Relaxed surfaces of Pt5Te16Ba6 (C2/m)

Miller indices refer to the conventional cell with roughly a = 6.9 Å, b = 20.4 Å, c = 12.9 Å, beta = 99.8°. A slab's termination, or an adsorbate's site, needn't be the most stable one. Unless it was free, the lattice is the bulk crystal's, which may come from another functional.

A (001) slab (6 Ba, 5 Pt and 16 Te atoms), relaxed in r2SCAN with the first 11 atoms held:
27
Lattice="6.9439 0 0 3.4719 10.2273 0 0 0 25.6069" pbc="T T F"
Te 0.645 0 11.394
Te 4.133 3.415 11.421
Te 7.605 6.813 11.421
Ba 4.132 0 11.497
Ba 7.602 3.399 11.458
Ba 4.13 6.829 11.458
Te 2.452 0 14.95
Te 5.918 2.043 14.942
Te 9.39 8.184 14.942
Te 2.435 4.096 14.964
Te 5.907 6.132 14.964
Te 7.593 3.41 7.937
Te 4.122 6.817 7.937
Ba 0.647 0 7.963
Te 4.117 0 7.959
Ba 4.121 3.407 7.985
Ba 7.593 6.821 7.985
Pt 4.773 0 16.318
Pt 1.299 2.041 16.318
Pt 4.769 4.085 16.325
Pt 8.241 6.143 16.325
Pt 4.771 8.186 16.318
Te 0.162 0 17.703
Te 3.628 2.024 17.696
Te 7.096 4.08 17.677
Te 3.624 6.147 17.677
Te 7.1 8.203 17.696

A (001) slab (6 Ba, 5 Pt and 16 Te atoms), relaxed in r2SCAN:
27
Lattice="6.9439 0 0 3.4719 10.2273 0 0 0 25.6603" pbc="T T F"
Te 0.631 0 7.904
Te 4.108 3.415 7.946
Te 7.58 6.813 7.946
Ba 7.579 3.393 8.146
Ba 4.107 6.834 8.146
Ba 4.122 0 8.221
Te 5.916 2.044 11.442
Te 9.388 8.183 11.442
Te 2.446 0 11.454
Te 2.436 4.097 11.468
Te 5.908 6.131 11.468
Pt 4.771 0 12.83
Pt 1.299 2.048 12.83
Pt 4.771 4.081 12.83
Pt 8.243 6.147 12.83
Pt 4.771 8.179 12.83
Te 0.153 0 14.207
Te 3.626 2.044 14.218
Te 7.106 4.097 14.193
Te 3.635 6.131 14.193
Te 7.098 8.183 14.218
Ba 5.421 0 17.439
Ba 1.964 3.393 17.515
Ba 5.436 6.834 17.515
Te 5.435 3.415 17.714
Te 8.907 6.813 17.714
Te 1.968 0 17.756

A (011) slab (12 Ba, 10 Pt and 32 Te atoms), relaxed in r2SCAN with the first 30 atoms held:
54
Lattice="6.9439 0 0 2.1725 24.3722 0 0 0 30.2957" pbc="T T F"
Te 7.108 5.784 12.425
Pt 1.299 8.244 12.398
Te 2.452 10.709 12.356
Ba 4.13 18.338 13.139
Te 7.605 18.345 13.099
Pt 4.771 9.961 13.51
Te 5.918 12.428 13.461
Te 3.625 7.495 13.559
Te 1.938 1.578 13.921
Ba 5.413 1.584 13.881
Pt 1.299 11.678 14.622
Te 2.435 14.138 14.595
Te 7.091 9.214 14.664
Te 4.117 21.225 14.933
Ba 7.604 21.169 15.02
Ba 1.941 4.463 15.746
Pt 4.771 13.388 15.73
Te 5.907 15.847 15.702
Te 5.41 4.43 15.768
Te 3.625 10.924 15.781
Te 2.446 17.581 16.8
Ba 4.13 24.043 16.835
Te 7.605 24.076 16.813
Te 7.108 12.658 16.879
Pt 8.243 15.118 16.851
Te 1.953 7.28 17.648
Ba 5.411 7.336 17.562
Te 5.924 19.292 17.917
Te 3.636 14.367 17.986
Pt 4.771 16.828 17.959
Te 2.493 3.708 8.101
Te 6.021 5.738 9.038
Pt 4.774 3.478 9.219
Te 7.02 2.533 10.118
Te 2.491 7.369 10.147
Pt 1.327 4.934 10.202
Te 4.12 20.037 10.217
Ba 7.59 20.152 10.287
Pt 4.789 6.585 11.304
Te 5.934 9.04 11.256
Te 3.59 4.167 11.407
Ba 4.101 23.039 11.964
Te 7.574 23.058 11.986
Te 1.955 2.603 18.729
Ba 5.427 2.605 18.683
Pt 8.155 18.361 18.879
Te 7.027 16.055 19.117
Ba 1.983 10.236 19.362
Te 5.453 10.357 19.352
Te 3.489 18.003 20.03
Ba 1.969 5.54 20.596
Te 5.443 5.534 20.593
Ba 5.462 8.514 22.179
Te 1.99 8.576 22.307

A (102) slab (30 Ba, 25 Pt and 80 Te atoms), relaxed in r2SCAN with the first 81 atoms held:
135
Lattice="20.4546 0 0 0 20.8218 0 0 0 29.6834" pbc="T T F"
Te 0 20.51 12.329
Te 4.096 20.488 12.329
Te 8.184 20.51 12.319
Te 12.27 20.51 12.319
Te 16.359 20.488 12.329
Ba 3.399 10.787 12.398
Te 6.813 10.762 12.424
Ba 10.227 10.811 12.367
Te 13.642 10.762 12.424
Ba 17.056 10.787 12.398
Te 0 10.757 12.455
Pt 2.046 18.746 12.656
Pt 6.144 18.746 12.656
Pt 10.227 18.746 12.656
Pt 14.31 18.746 12.656
Pt 18.409 18.746 12.656
Te 0 5.913 12.856
Ba 3.399 5.883 12.913
Te 6.813 5.908 12.887
Ba 10.227 5.859 12.945
Te 13.642 5.908 12.887
Ba 17.056 5.883 12.913
Te 0 16.982 12.983
Te 4.096 17.004 12.983
Te 8.184 16.982 12.992
Te 12.27 16.982 12.992
Te 16.359 17.004 12.983
Te 6.132 2.344 14.538
Te 14.323 2.344 14.538
Te 2.043 2.366 14.529
Te 10.227 2.366 14.539
Te 18.411 2.366 14.529
Te 3.415 13.44 14.634
Te 17.04 13.44 14.634
Ba 0 13.489 14.577
Ba 6.829 13.465 14.608
Ba 13.626 13.465 14.608
Te 10.227 13.435 14.665
Pt 0 0.602 14.866
Pt 4.083 0.602 14.866
Pt 8.181 0.602 14.866
Pt 12.273 0.602 14.866
Pt 16.372 0.602 14.866
Te 3.415 8.586 15.097
Ba 6.829 8.561 15.123
Te 10.227 8.591 15.066
Ba 13.626 8.561 15.123
Te 17.04 8.586 15.097
Ba 0 8.537 15.154
Te 2.043 19.66 15.202
Te 6.132 19.682 15.193
Te 10.227 19.66 15.192
Te 14.323 19.682 15.193
Te 18.411 19.66 15.202
Te 0 5.044 16.748
Te 4.096 5.022 16.748
Te 8.184 5.044 16.739
Te 12.27 5.044 16.739
Te 16.359 5.022 16.748
Ba 3.399 16.143 16.818
Te 6.813 16.118 16.844
Te 13.642 16.118 16.844
Ba 17.056 16.143 16.818
Ba 10.227 16.167 16.787
Te 0 16.113 16.875
Pt 2.046 3.28 17.075
Pt 6.144 3.28 17.075
Pt 10.227 3.28 17.075
Pt 14.31 3.28 17.075
Pt 18.409 3.28 17.075
Ba 3.399 11.239 17.333
Ba 17.056 11.239 17.333
Te 0 11.269 17.276
Te 6.813 11.264 17.307
Te 13.642 11.264 17.307
Te 0 1.516 17.402
Te 4.096 1.538 17.403
Te 8.184 1.516 17.412
Te 12.27 1.516 17.412
Te 16.359 1.538 17.403
Ba 10.227 11.215 17.364
Te 0 14.894 8.023
Te 4.081 14.89 8.042
Te 8.226 14.877 8.037
Te 12.229 14.877 8.037
Te 16.373 14.89 8.042
Te 0 11.557 8.525
Pt 2.032 13.229 8.57
Pt 10.227 13.19 8.599
Pt 18.422 13.229 8.57
Pt 6.155 13.258 8.605
Pt 14.3 13.258 8.605
Te 8.158 11.542 8.693
Te 12.297 11.542 8.693
Te 4.109 11.581 8.817
Te 16.346 11.581 8.817
Te 2.023 17.769 10.103
Te 6.146 17.761 10.121
Te 10.227 17.769 10.093
Te 14.308 17.761 10.121
Te 18.432 17.769 10.103
Te 3.405 7.999 10.225
Te 17.049 7.999 10.225
Ba 0 8.199 10.233
Te 10.227 7.999 10.258
Ba 6.839 8.164 10.259
Ba 13.615 8.164 10.259
Pt 0 16.003 10.514
Pt 4.081 16.026 10.516
Pt 8.189 16.012 10.517
Pt 12.266 16.012 10.517
Pt 16.373 16.026 10.516
Te 2.058 14.301 10.957
Te 6.122 14.338 10.98
Te 10.227 14.311 10.964
Te 14.333 14.338 10.98
Te 18.397 14.301 10.957
Ba 0 18.849 18.93
Ba 6.823 18.848 18.947
Ba 13.631 18.848 18.947
Te 3.416 18.896 18.955
Te 10.227 18.938 18.953
Te 17.039 18.896 18.955
Ba 0 13.969 19.55
Ba 6.818 13.987 19.537
Te 10.227 13.951 19.54
Ba 13.636 13.987 19.537
Te 3.409 13.934 19.56
Te 17.045 13.934 19.56
Ba 3.406 16.712 21.529
Ba 10.227 16.722 21.512
Ba 17.048 16.712 21.529
Te 0 16.759 21.645
Te 6.82 16.762 21.645
Te 13.635 16.762 21.645

A (101) slab (24 Ba, 20 Pt and 64 Te atoms), relaxed in r2SCAN with the first 33 atoms held:
108
Lattice="16.0849 0 0 0 20.4546 0 0 0 27.0095" pbc="T T F"
Ba 1.647 10.227 11.334
Te 1.723 0 11.403
Ba 1.678 3.399 11.357
Te 1.71 6.813 11.375
Te 1.71 13.642 11.375
Ba 1.678 17.056 11.357
Te 4.536 3.415 13.347
Te 4.522 10.227 13.319
Te 4.536 17.04 13.347
Ba 4.599 0 13.389
Ba 4.568 6.829 13.365
Ba 4.568 13.626 13.365
Te 11.967 0 13.621
Te 11.946 4.096 13.627
Te 11.97 8.184 13.63
Te 11.97 12.27 13.63
Te 11.946 16.359 13.627
Pt 10.181 2.046 13.791
Pt 10.181 6.144 13.791
Pt 10.181 10.227 13.791
Pt 10.181 14.31 13.791
Pt 10.181 18.409 13.791
Te 8.396 0 13.962
Te 8.417 4.096 13.955
Te 8.393 8.184 13.953
Te 8.393 12.27 13.953
Te 8.417 16.359 13.955
Ba 15.764 0 14.194
Te 15.827 3.415 14.236
Ba 15.795 6.829 14.217
Ba 15.795 13.626 14.217
Te 15.827 17.04 14.236
Te 15.84 10.227 14.264
Te 15.761 0 7.601
Te 15.973 8.137 7.967
Te 15.973 12.318 7.967
Te 15.911 4.075 8.111
Te 15.911 16.379 8.111
Te 12.433 0 8.222
Pt 14.198 2.034 8.258
Te 12.497 4.108 8.297
Te 12.582 8.233 8.275
Pt 14.369 10.227 8.339
Te 12.582 12.221 8.275
Te 12.497 16.346 8.297
Pt 14.198 18.42 8.258
Ba 3.102 0 8.358
Pt 14.272 6.147 8.362
Pt 14.272 14.308 8.362
Te 3.933 3.292 8.594
Ba 3.626 6.802 8.608
Te 3.799 10.227 8.551
Ba 3.626 13.653 8.608
Te 3.933 17.163 8.594
Te 6.589 6.815 10.523
Te 6.589 13.639 10.523
Ba 6.565 3.431 10.62
Ba 6.516 10.227 10.556
Ba 6.565 17.024 10.62
Pt 12.105 0 10.929
Te 13.901 2.016 10.857
Te 13.921 6.149 10.946
Te 13.96 10.227 10.931
Te 13.921 14.305 10.946
Te 13.901 18.439 10.857
Pt 12.196 4.092 10.997
Pt 12.176 8.189 10.971
Pt 12.176 12.266 10.971
Pt 12.196 16.363 10.997
Te 10.349 2.088 11.094
Te 10.402 6.134 11.089
Te 10.368 10.227 11.087
Te 10.402 14.32 11.089
Te 10.349 18.367 11.094
Te 7.318 0 11.153
Te 2.494 0 16.201
Te 2.495 6.82 16.23
Te 2.495 13.634 16.23
Ba 2.68 3.394 16.321
Ba 2.735 10.227 16.345
Ba 2.68 17.061 16.321
Te 9.994 2.057 16.519
Pt 8.191 4.059 16.515
Te 9.926 6.133 16.5
Te 9.96 10.227 16.516
Te 9.926 14.321 16.5
Pt 8.191 16.395 16.515
Te 9.994 18.398 16.519
Pt 8.206 8.195 16.551
Pt 8.206 12.26 16.551
Pt 8.309 0 16.744
Te 6.518 6.136 16.673
Te 6.518 14.319 16.673
Te 13.633 0 17.034
Ba 13.777 3.4 16.992
Te 13.663 6.812 17.016
Ba 13.761 10.227 16.975
Te 13.663 13.642 17.016
Ba 13.777 17.054 16.992
Te 6.615 2.025 17.059
Te 6.574 10.227 17.064
Te 6.615 18.43 17.059
Ba 0.415 0 18.88
Ba 0.409 6.82 18.901
Ba 0.409 13.635 18.901
Te 0.433 3.408 18.998
Te 0.423 10.227 18.985
Te 0.433 17.047 18.998
